Relaxed crystal structures

GaPSe2S2 (P222), relaxed in r2SCAN:
{"group": "P222", "cell": {"a": 5.778, "b": 6.07, "c": 10.062}, "sites": [["Ga", "1a", 0, 0, 0], ["Ga", "1f", 0.5, 0, 0.5], ["P", "1b", 0.5, 0, 0], ["P", "1h", 0.5, 0.5, 0.5], ["Se", "4u", 0.2838, 0.2732, 0.3789], ["S", "4u", 0.2776, 0.1909, 0.8877]]}

GaPSe2S2 (P21/c), relaxed in r2SCAN:
{"group": "P2_1/c", "cell": {"a": 9.088, "b": 8.371, "c": 12.006, "beta": 135.92}, "sites": [["Ga", "4e", 0.8821, 0.046, 0.2639], ["P", "4e", 0.1382, 0.7665, 0.4884], ["Se", "4e", 0.255, 0.989, 0.4719], ["Se", "4e", 0.7886, 0.7805, 0.2764], ["S", "4e", 0.733, 0.0618, 0.009], ["S", "4e", 0.7655, 0.265, 0.2966]]}

NaInNb(PO4)3 (R3c), relaxed in r2SCAN:
{"group": "R3c", "cell": {"a": 8.787, "c": 22.154}, "sites": [["Na", "6a", 0, 0, 0.0018], ["In", "6a", 0, 0, 0.1427], ["Nb", "6a", 0, 0, 0.3532], ["P", "18b", -0.0052, 0.2902, 0.2464], ["O", "18b", 0.0049, 0.2041, 0.1897], ["O", "18b", 0.0349, 0.1891, 0.9118], ["O", "18b", 0.1486, 0.4747, 0.2497], ["O", "18b", 0.1578, 0.4714, 0.9699]]}

SrSn(PO4)2 (C2/c), relaxed in r2SCAN:
{"group": "C2/c", "cell": {"a": 16.746, "b": 5.24, "c": 8.133, "beta": 115.98}, "sites": [["Sr", "4e", 0, 0.6796, 0.25], ["Sn", "4c", 0.25, 0.25, 0], ["P", "8f", 0.1416, 0.2383, 0.258], ["O", "8f", 0.0513, 0.2801, 0.1012], ["O", "8f", 0.1416, 0.0197, 0.8544], ["O", "8f", 0.1584, 0.459, 0.3983], ["O", "8f", 0.2209, 0.2297, 0.2127]]}

CsTh2(PO4)3 (C2/c), relaxed in r2SCAN:
{"group": "C2/c", "cell": {"a": 17.996, "b": 6.992, "c": 8.189, "beta": 103.22}, "sites": [["Cs", "4e", 0, 0.0879, 0.25], ["Th", "8f", 0.155, 0.4065, 0.0318], ["P", "4e", 0, 0.5889, 0.25], ["P", "8f", 0.1929, 0.0918, 0.6791], ["O", "8f", 0.0275, 0.2937, 0.9108], ["O", "8f", 0.0718, 0.4694, 0.2428], ["O", "8f", 0.1473, 0.0931, 0.1445], ["O", "8f", 0.156, 0.2563, 0.5681], ["O", "8f", 0.2044, 0.1521, 0.8671], ["O", "8f", 0.2229, 0.4466, 0.3304]]}

BaTi(PO4)2 (C2/c), relaxed in r2SCAN:
{"group": "C2/c", "cell": {"a": 17.032, "b": 5.203, "c": 8.303, "beta": 114.94}, "sites": [["Ba", "4e", 0, 0.7312, 0.25], ["Ti", "4c", 0.25, 0.25, 0], ["P", "8f", 0.1461, 0.2461, 0.261], ["O", "8f", 0.0541, 0.2616, 0.1195], ["O", "8f", 0.157, 0.0021, 0.8715], ["O", "8f", 0.1639, 0.4794, 0.3878], ["O", "8f", 0.215, 0.244, 0.1877]]}

NaInNb(PO4)3 (R-3), relaxed in r2SCAN:
{"group": "R-3", "cell": {"a": 8.722, "c": 22.393}, "sites": [["Na", "3a", 0, 0, 0], ["Na", "3b", 0, 0, 0.5], ["In", "6c", 0, 0, 0.1443], ["Nb", "6c", 0, 0, 0.3537], ["P", "18f", 0.0019, 0.2927, 0.2494], ["O", "18f", 0.0419, 0.2263, 0.1927], ["O", "18f", -0.1742, 0.2866, 0.2521], ["O", "18f", 0.1545, 0.4874, 0.2583], ["O", "18f", 0.0097, 0.1875, 0.3045]]}
